Relaxed structures from a DFT study of a free-standing (100) film of 6 cation layers cut from antipolar orthorhombic (Pbca) HfO2; indexed on a 10.0 × 5.2 × 5.0 Å cell, with 1 × (3 O replaced by 2 N) on each face per 26 Å² cell

They can include metastable forms, forms that only their symmetry keeps from distorting, and reference structures, such as a clean host or a free molecule. Many lattices were held, and may come from another functional. Learned potentials proposed many of the starting structures, and made any amorphous part.

A film (12 Hf, 4 N and 18 O atoms), relaxed in r2SCAN+rVV10:
34
Lattice="5.0416 0 0 0 5.2154 0 0 0 28.5" pbc="T T F"
O 0.047 4.059 6.977
O 2.568 1.49 7.759
Hf 1.229 5.213 8.118
Hf 3.966 2.916 8.163
N 0.078 1.433 9.068
N 2.61 4.121 9.248
O 0.114 3.998 9.588
Hf 3.936 0.167 10.44
Hf 1.322 2.562 10.41
O 3.175 1.974 11.205
O 0.699 0.731 11.447
O 0.633 3.296 12.145
O 3.181 4.561 12.183
Hf 3.812 2.787 13.067
Hf 1.294 5.054 13.123
O 2.513 1.386 13.99
O 0.003 1.267 14.052
O 0 3.955 14.448
O 2.532 3.837 14.51
Hf 3.751 0.168 15.377
Hf 1.233 2.435 15.433
O 1.864 0.662 16.317
O 4.413 1.927 16.355
O 4.347 4.491 17.053
O 1.87 3.249 17.295
Hf 3.723 2.661 18.09
Hf 1.109 5.056 18.06
O 4.931 1.225 18.912
N 2.435 1.102 19.252
N 4.967 3.79 19.432
Hf 1.079 2.307 20.337
Hf 3.816 0.009 20.382
O 2.477 3.732 20.741
O 4.998 1.164 21.523
